Relaxed surfaces of TlBi2Rb2F10 (Pmmm)

Miller indices refer to the conventional cell with roughly a = 4.0 Å, b = 20.1 Å, c = 6.6 Å. A slab's termination, or an adsorbate's site, needn't be the most stable one. Unless it was free, the lattice is the bulk crystal's, which may come from another functional.

A (101) slab (12 Bi, 60 F, 12 Rb and 6 Tl atoms), relaxed in r2SCAN with the first 30 atoms held:
90
Lattice="7.685 0 0 0 19.8076 0 0 0 24.794" pbc="T T F"
F 2.096 0 11.346
F 2.155 3.896 11.381
F 2.151 7.901 11.379
F 2.151 11.906 11.379
F 2.155 15.911 11.381
F 6.58 1.886 11.732
F 6.565 5.895 11.723
F 6.569 9.904 11.725
F 6.565 13.913 11.723
F 6.58 17.922 11.732
Tl 0 0 12.397
Rb 3.842 1.895 12.397
Bi 0 3.888 12.397
Rb 3.842 5.912 12.397
Bi 0 7.892 12.397
Tl 3.842 9.904 12.397
Bi 0 11.916 12.397
Rb 3.842 13.896 12.397
Bi 0 15.92 12.397
Rb 3.842 17.912 12.397
F 1.105 1.886 13.062
F 1.12 5.895 13.071
F 1.116 9.904 13.069
F 1.12 13.913 13.071
F 1.105 17.922 13.062
F 5.589 0 13.448
F 5.53 3.896 13.413
F 5.534 7.901 13.415
F 5.534 11.906 13.415
F 5.53 15.911 13.413
F 3.91 0 8.148
F 1.163 5.987 8.107
F 1.217 9.904 8.103
F 1.163 13.82 8.107
F 1.134 1.761 8.165
F 4.135 3.953 8.164
F 4.158 7.888 8.247
F 4.158 11.919 8.247
F 4.135 15.855 8.164
F 1.134 18.047 8.165
Rb 5.943 1.914 8.794
Rb 6.034 5.921 8.786
Rb 6.034 13.887 8.786
Rb 5.943 17.894 8.794
Tl 5.984 9.904 8.856
Tl 2.038 0 9.135
Bi 2.175 3.903 9.085
Bi 2.143 7.908 9.071
Bi 2.143 11.9 9.071
Bi 2.175 15.904 9.085
F 3.178 2.032 9.797
F 3.136 5.849 9.803
F 3.177 9.904 9.813
F 3.136 13.959 9.803
F 3.178 17.775 9.797
F 7.613 0 10.047
F 7.559 3.889 10.033
F 7.56 7.934 10.031
F 7.56 11.873 10.031
F 7.559 15.918 10.033
F 0.072 0 14.747
F 0.126 3.889 14.761
F 0.125 7.934 14.763
F 0.125 11.873 14.763
F 0.126 15.918 14.761
F 4.507 2.032 14.997
F 4.549 5.849 14.991
F 4.508 9.904 14.981
F 4.549 13.959 14.991
F 4.507 17.775 14.997
Tl 5.647 0 15.659
Bi 5.51 3.903 15.709
Bi 5.542 7.908 15.723
Bi 5.542 11.9 15.723
Bi 5.51 15.904 15.709
Tl 1.701 9.904 15.938
Rb 1.742 1.914 16
Rb 1.651 5.921 16.007
Rb 1.651 13.887 16.007
Rb 1.742 17.894 16
F 3.527 7.888 16.547
F 3.527 11.919 16.547
F 3.775 0 16.646
F 6.551 1.761 16.629
F 3.55 3.953 16.63
F 3.55 15.855 16.63
F 6.551 18.047 16.629
F 6.522 5.987 16.687
F 6.468 9.904 16.691
F 6.522 13.82 16.687

A (010) slab (8 Bi, 40 F, 8 Rb and 4 Tl atoms), relaxed in r2SCAN:
60
Lattice="3.9633 0 0 0 13.1684 0 0 0 35.7076" pbc="T T F"
Tl 1.982 9.876 7.722
F 0 8.07 8.194
F 0 11.682 8.194
F 1.982 1.087 9.658
F 1.982 5.497 9.658
Bi 0 6.815 9.979
F 1.982 8.097 10.047
F 1.982 11.655 10.047
Bi 0 12.937 9.979
Rb 1.982 3.292 11.55
F 0 7.935 11.93
F 0 11.818 11.93
F 0 1.292 11.964
F 0 5.293 11.964
Rb 1.982 9.876 12.112
F 1.982 1.398 13.893
F 1.982 5.186 13.893
Bi 0 0.103 13.96
Bi 0 6.481 13.96
F 1.982 7.828 13.99
F 1.982 11.925 13.99
F 0 1.323 15.911
Rb 1.982 3.292 15.917
F 0 5.261 15.911
F 0 7.845 16.018
Rb 1.982 9.876 15.978
F 0 11.907 16.018
F 1.982 1.254 17.802
F 1.982 5.33 17.802
Tl 0 0 17.854
Tl 0 6.584 17.854
F 1.982 7.839 17.905
F 1.982 11.914 17.905
F 0 1.261 19.69
Rb 1.982 3.292 19.729
F 0 5.323 19.69
F 0 7.908 19.796
Rb 1.982 9.876 19.79
F 0 11.845 19.796
F 1.982 1.244 21.718
F 1.982 5.34 21.718
Bi 0 6.687 21.748
Bi 0 13.066 21.748
F 1.982 7.983 21.814
F 1.982 11.77 21.814
Rb 1.982 3.292 23.595
F 0 7.876 23.744
F 0 11.877 23.744
F 0 1.351 23.778
F 0 5.234 23.778
Rb 1.982 9.876 24.158
Bi 0 0.231 25.728
F 1.982 1.513 25.66
F 1.982 5.071 25.66
Bi 0 6.353 25.728
F 1.982 7.672 26.05
F 1.982 12.081 26.05
F 0 1.486 27.514
F 0 5.098 27.514
Tl 1.982 3.292 27.985

A (051) slab (12 Bi, 60 F, 12 Rb and 6 Tl atoms), relaxed in r2SCAN:
90
Lattice="3.9633 0 0 0 38.4204 0 0 0 24.9167" pbc="T T F"
F 1.982 24.592 8.077
F 1.982 32.522 8.084
F 0 12.116 8.199
F 1.982 16.812 8.215
F 0 19.859 8.195
F 0 35.446 8.224
F 1.982 1.73 8.251
F 0 4.714 8.317
F 1.982 9.45 8.331
F 0 27.702 8.274
Rb 1.982 21.759 8.754
Tl 1.982 29.594 8.752
Rb 1.982 6.613 8.878
Rb 1.982 37.306 8.926
Rb 1.982 14.022 8.976
Bi 0 25.65 9.012
Bi 0 17.882 9.116
Bi 0 33.449 9.065
Bi 0 2.733 9.209
Tl 0 10.335 9.276
F 1.982 26.63 9.721
F 1.982 18.932 9.762
F 1.982 34.466 9.837
F 1.982 3.755 9.927
F 0 8.299 10.002
F 1.982 11.376 9.995
F 0 31.114 9.986
F 0 23.342 10.061
F 0 0.438 10.2
F 0 15.635 10.252
F 0 25.684 11.249
F 0 17.974 11.353
F 0 33.365 11.357
F 0 2.73 11.49
F 0 10.324 11.624
F 1.982 30.029 11.646
F 1.982 22.404 11.657
F 1.982 7.103 11.771
F 1.982 14.733 11.883
F 1.982 37.834 11.881
Rb 1.982 27.311 12.349
Rb 1.982 19.651 12.364
Bi 0 23.452 12.351
Bi 0 31.169 12.368
Bi 0 0.538 12.549
Tl 0 15.854 12.458
Tl 1.982 35.064 12.458
Rb 1.982 4.396 12.568
Bi 0 8.255 12.565
Rb 1.982 12.056 12.553
F 1.982 16.974 13.033
F 1.982 32.294 13.035
F 1.982 24.604 13.146
F 1.982 1.678 13.271
F 1.982 9.303 13.259
F 0 21.383 13.293
F 0 28.977 13.427
F 0 13.734 13.563
F 0 36.762 13.56
F 0 6.023 13.668
F 0 16.072 14.665
F 0 31.269 14.717
F 0 0.593 14.93
F 0 8.365 14.855
F 1.982 20.331 14.921
F 0 23.408 14.914
F 1.982 27.952 14.989
F 1.982 35.661 15.08
F 1.982 5.077 15.195
F 1.982 12.775 15.155
Tl 0 21.372 15.641
Bi 0 28.974 15.708
Bi 0 13.825 15.801
Bi 0 6.057 15.904
Rb 1.982 17.685 15.941
Bi 0 36.679 15.852
Rb 1.982 25.094 16.039
Rb 1.982 32.822 15.991
Tl 1.982 2.113 16.164
Rb 1.982 9.948 16.163
F 0 4.005 16.642
F 1.982 22.257 16.586
F 0 26.993 16.6
F 0 11.849 16.721
F 1.982 14.895 16.702
F 0 19.591 16.718
F 1.982 29.977 16.666
F 0 34.681 16.693
F 1.982 7.115 16.84
F 1.982 37.606 16.833

A (130) slab (12 Bi, 60 F, 12 Rb and 6 Tl atoms), relaxed in r2SCAN with the first 34 atoms held:
90
Lattice="6.5842 0 0 0 23.1022 0 0 0 26.0943" pbc="T T F"
F 1.302 10.531 11.348
F 5.282 10.531 11.348
F 1.253 22.082 11.348
F 5.331 22.082 11.348
Bi 0 3.334 11.65
Rb 3.292 14.974 11.704
F 1.318 7.794 12.016
F 5.266 7.794 12.016
F 1.29 19.446 12.077
F 5.295 19.446 12.077
Rb 3.292 0.605 12.324
Bi 0 12.256 12.384
F 1.307 5.054 12.683
F 5.277 5.054 12.683
F 1.322 16.702 12.741
F 5.262 16.702 12.741
Tl 3.292 9.511 13.047
Tl 0 21.062 13.047
F 1.322 2.321 13.353
F 5.262 2.321 13.353
F 1.307 13.969 13.412
F 5.277 13.969 13.412
Bi 0 6.767 13.711
Rb 3.292 18.417 13.771
F 1.29 22.679 14.018
F 5.295 22.679 14.018
F 1.318 11.228 14.078
F 5.266 11.228 14.078
Rb 3.292 4.049 14.391
Bi 0 15.689 14.444
F 1.302 8.491 14.746
F 5.282 8.491 14.746
F 1.253 20.043 14.746
F 5.331 20.043 14.746
F 4.23 4.634 7.535
F 1.253 15.072 7.819
Rb 3.212 16.899 7.892
F 6.315 2.637 8.133
Bi 6.228 4.777 8.185
F 4.718 14.715 8.26
Rb 3.382 1.972 8.454
F 1.655 22.744 8.631
F 4.955 22.696 8.634
F 6.239 10.494 8.832
Bi 6.52 13.821 8.911
F 5.953 6.825 9.107
Tl 3.548 11.103 9.445
F 2.16 8.741 9.478
F 4.928 18.148 9.628
F 1.54 18.245 9.554
Tl 0.009 0.093 9.845
F 1.16 4.47 9.852
Rb 3.287 20.57 9.919
F 5.148 4.319 9.955
F 6.557 15.483 10.202
Bi 0.156 8.924 10.293
F 1.351 1.741 10.591
Rb 3.296 6.287 10.595
F 1.379 13.169 10.604
F 5.255 1.683 10.657
F 5.157 13.139 10.653
Bi 6.569 17.815 11.054
Bi 0.015 1.207 15.04
F 1.427 5.884 15.441
F 1.329 17.339 15.437
F 5.206 5.854 15.49
Rb 3.288 12.735 15.499
F 5.233 17.281 15.503
Bi 6.429 10.099 15.801
F 0.027 3.54 15.892
F 1.436 14.704 16.139
F 5.424 14.553 16.242
Tl 6.576 18.93 16.249
Rb 3.297 21.554 16.176
F 5.044 0.778 16.541
F 1.656 0.874 16.467
Tl 3.036 7.919 16.649
F 4.424 10.282 16.617
F 0.631 12.198 16.987
Bi 0.064 5.202 17.183
F 0.346 8.528 17.262
F 1.629 19.429 17.461
F 4.93 19.381 17.463
Rb 3.203 17.051 17.64
F 1.866 4.307 17.835
Bi 0.357 14.246 17.909
F 0.269 16.385 17.962
Rb 3.372 2.124 18.202
F 5.331 3.951 18.275
F 2.354 14.389 18.559
